Relaxed structures from a DFT study of gaseous LaH; name: lanthanum monohydride

They can include metastable forms and fragments. An ion may have rearranged or come apart. Learned potentials proposed many of the starting structures.

The neutral form of LaH (1 H and 1 La atoms, singlet), relaxed in ωB97X-D3(BJ):
2
pbc="F F F"
La 0.855 -0.204 -0.551
H -0.855 0.204 0.551

The cation of LaH (1 H and 1 La atoms, charge +1, doublet), relaxed in ωB97X-D3(BJ):
2
pbc="F F F"
La 0.85 -0.218 -0.521
H -0.85 0.218 0.521

The anion of LaH (1 H and 1 La atoms, charge -1, doublet), relaxed in ωB97X-D3(BJ):
2
pbc="F F F"
La 0.907 -0.211 -0.59
H -0.907 0.211 0.59
